Relaxed surfaces of Sn2AgNa3S6 (C2/m)

Miller indices refer to the conventional cell with roughly a = 6.6 Å, b = 11.4 Å, c = 6.9 Å, beta = 108.7°. A slab's termination, or an adsorbate's site, needn't be the most stable one. Unless it was free, the lattice is the bulk crystal's, which may come from another functional.

A (131) slab (4 Ag, 12 Na, 24 S and 8 Sn atoms), relaxed in r2SCAN+rVV10 with the first 24 atoms held:
48
Lattice="8.7658 0 0 -3.7991 10.2937 0 0 0 23.3787" pbc="T T F"
S 2.946 4.01 10.15
S 1.162 0.345 10.156
Na 3.419 9.93 10.245
Ag 3.731 1.377 10.32
Sn 5.396 4.812 10.33
S -0.987 5.775 10.288
Na 1.831 6.524 10.32
Sn -1.734 8.236 10.309
Na 0.243 3.117 10.394
S 4.649 7.272 10.351
S 6.3 2.409 10.483
S 0.716 9.038 10.489
S 5.304 4.694 12.896
S -1.677 8.359 12.889
Sn 6.208 2.291 13.049
Na 2.595 3.985 12.985
S 3.155 10.124 13.028
Na 1.007 0.579 13.059
S 3.825 1.328 13.091
Ag -0.893 5.726 13.059
Na 4.386 7.467 13.134
Sn 0.773 9.161 13.07
S -0.108 3.093 13.229
S 1.676 6.758 13.222
S 2.004 6.133 7.108
S 3.445 1.517 7.178
S 3.879 9.972 7.185
Na -0.782 5.644 7.413
Na 6.421 2.145 7.527
Na 1.113 9.033 7.465
S 0.434 2.939 7.593
Sn 1.16 0.492 7.718
Sn 2.81 3.924 7.699
S -1.596 8.421 7.75
S 5.298 4.665 7.766
Ag 3.97 7.531 7.833
Ag 3.835 9.865 15.545
S 6.306 2.438 15.613
S 0.635 8.975 15.629
Sn 0.028 3.179 15.68
Sn 1.678 6.611 15.661
S 2.404 4.164 15.786
Na 5.183 4.957 15.852
Na -2.074 8.364 15.914
Na 3.62 1.459 15.966
S -0.607 5.586 16.201
S 3.926 7.424 16.194
S 0.834 0.97 16.271

A (10-1) slab (4 Ag, 12 Na, 24 S and 8 Sn atoms), relaxed in r2SCAN+rVV10 with the first 24 atoms held:
48
Lattice="7.8894 0 0 0 11.4371 0 0 0 23.3822" pbc="T T F"
S 7.857 2.042 10.15
S 7.857 9.395 10.15
Ag 1.837 0 10.321
Na 5.782 0 10.321
Sn 1.837 3.798 10.321
Na 5.782 3.916 10.321
S 0.109 5.719 10.332
S 3.565 5.719 10.311
Na 5.782 7.521 10.321
Sn 1.837 7.639 10.321
S 3.706 2.042 10.493
S 3.706 9.395 10.493
S 1.805 3.677 12.89
S 1.805 7.76 12.89
S 1.946 0 13.072
S 5.402 0 13.05
Na 7.619 1.803 13.061
Sn 3.674 1.921 13.061
Ag 3.674 5.719 13.061
Na 7.619 5.719 13.061
Sn 3.674 9.516 13.061
Na 7.619 9.635 13.061
S 5.543 3.677 13.232
S 5.543 7.76 13.232
S 6.148 3.574 7.09
S 6.148 7.863 7.09
S 1.509 0 7.175
Na 3.838 5.719 7.407
Na 3.957 1.844 7.519
Na 3.957 9.593 7.519
S 6.076 0 7.582
Sn 7.806 1.92 7.703
Sn 7.806 9.517 7.703
S 1.869 3.628 7.771
Ag 7.222 5.719 7.823
S 1.869 7.809 7.771
Ag 6.178 0 15.56
S 3.642 2.091 15.611
S 3.642 9.346 15.611
Sn 5.594 3.799 15.679
Sn 5.594 7.638 15.679
S 7.324 5.719 15.8
Na 1.554 3.874 15.864
Na 1.554 7.563 15.864
Na 1.673 0 15.976
S 4.002 5.719 16.207
S 7.252 2.144 16.292
S 7.252 9.293 16.292

A (130) slab (8 Ag, 24 Na, 48 S and 16 Sn atoms), relaxed in r2SCAN+rVV10:
96
Lattice="11.4293 0 0 3.816 13.2897 0 0 0 28.0173" pbc="T T F"
Na 8.485 4.793 7.237
Na 10.642 11.408 7.275
S 0.763 0.856 7.631
Na 1.745 3.621 7.742
S 5.047 0.04 7.983
S 6.854 6.778 7.97
S 2.543 6.372 8.064
S 12.46 13.069 8.434
S 10.401 6.245 8.494
Ag 2.84 0.77 9.019
Ag 4.662 7.322 9.048
Sn 10.48 1.389 9.222
Sn 6.716 1.204 9.28
S 8.515 3.011 9.334
Sn 12.344 7.672 9.284
Sn 8.567 7.848 9.285
S 10.51 9.498 9.273
S 4.948 2.977 10.039
S 14.072 9.485 9.967
S 6.912 9.662 10.076
S 12.078 3.21 10.228
Na 4.734 11.478 10.21
Na 6.61 5.095 10.454
Na 8.629 11.703 10.472
Na 2.91 4.993 10.584
Na 12.335 11.492 10.743
Na 10.222 4.951 10.944
S 10.652 0.269 11.415
S 6.618 0.266 11.562
S 2.874 0.373 11.581
S 8.427 6.911 11.583
S 12.416 6.893 11.625
S 4.753 6.994 11.677
Sn 2.842 8.592 12.324
Sn 0.993 1.962 12.352
Sn 4.76 1.98 12.364
Sn 6.632 8.643 12.363
Ag 8.609 1.785 12.506
Ag 10.461 8.445 12.568
S 4.72 10.258 12.906
S 2.868 3.587 13.023
S 6.586 3.519 13.318
S 8.505 10.136 13.312
S 12.471 10.159 13.299
S 10.535 3.496 13.359
Na 6.65 12.172 13.943
Na 14.275 12.198 13.942
Na 4.748 5.55 14.033
Na 10.476 12.121 13.984
Na 8.574 5.499 14.075
Na 12.379 5.473 14.075
S 0.874 0.886 14.658
S 4.823 0.862 14.7
S 2.754 7.512 14.718
S 6.72 7.535 14.706
S 8.54 0.795 14.994
S 10.504 7.413 15.111
Ag 4.763 9.227 15.449
Ag 2.8 2.597 15.511
Sn 6.649 2.401 15.653
Sn 10.415 2.42 15.665
Sn 8.592 9.029 15.655
Sn 12.382 9.079 15.693
S 10.471 10.677 16.341
S 8.535 4.008 16.436
S 6.797 10.761 16.434
S 14.238 10.778 16.393
S 4.79 4.115 16.455
S 12.186 4.113 16.602
Na 5.002 12.72 17.073
Na 2.889 6.179 17.274
Na 12.315 12.678 17.433
Na 6.596 5.968 17.545
Na 8.615 12.577 17.564
S 10.76 1.172 17.789
Na 10.49 6.194 17.807
S 8.313 8.009 17.941
S 6.461 1.405 17.978
S 12.582 8.186 18.051
S 2.893 1.37 18.683
Sn 4.693 3.178 18.738
S 4.715 8.174 18.744
Sn 6.657 9.823 18.732
Sn 2.88 10 18.733
Sn 0.929 2.993 18.796
Ag 8.569 3.612 18.998
Ag 10.563 10.35 18.97
S 4.824 11.426 19.524
S 2.765 4.602 19.583
S 6.361 4.342 20.034
S 8.37 10.894 20.048
S 12.682 11.3 19.953
Na 9.664 0.76 20.275
S 10.645 3.526 20.387
Na 4.582 6.263 20.742
Na 6.739 12.878 20.781

A (110) slab (4 Ag, 12 Na, 24 S and 8 Sn atoms), relaxed in r2SCAN+rVV10:
48
Lattice="6.6017 0 0 2.2022 13.6502 0 0 0 25.7932" pbc="T T F"
S 2.046 0.109 7.433
S 3.377 7.131 7.649
Ag 6.573 13.549 8.026
Na 7.94 8.888 8.083
Na 6.966 2.312 8.171
S 5.934 10.892 8.949
S 4.854 4.045 9.034
Sn 2.829 5.652 9.391
Sn 3.856 12.368 9.362
Na 4.797 8.459 9.715
S 6.025 0.068 9.78
S 7.187 6.872 9.872
S 2.599 10.417 10.223
Na 3.792 1.929 10.31
S 1.574 3.63 10.319
Sn 6.058 4.962 11.019
Sn 7.116 11.708 11.033
S 4.954 13.239 11.405
S 3.925 6.411 11.495
Na 0.586 1.334 11.996
Na 1.673 8.09 12.041
S 6.166 9.904 12.505
S 5.108 3.065 12.588
Ag 2.765 4.45 12.885
Ag 3.853 11.231 12.909
S 8.111 12.616 13.205
S 7.053 5.776 13.288
Na 3.829 0.696 13.798
Na 4.944 7.59 13.752
S 2.692 9.269 14.298
S 1.663 2.441 14.388
Sn 6.103 3.972 14.76
Sn 7.161 10.718 14.774
Na 0.624 0.101 15.484
S 5.044 12.051 15.474
S 4.019 5.263 15.57
S 6.032 8.808 15.922
S 4.992 1.962 16.014
Na 1.82 7.221 16.078
Sn 2.761 3.312 16.431
Sn 3.788 10.029 16.402
S 7.285 4.789 16.844
S 8.365 11.636 16.759
Na 6.253 13.369 17.622
Na 5.279 6.792 17.71
Ag 6.647 2.132 17.767
S 3.24 8.55 18.144
S 2.37 1.921 18.36
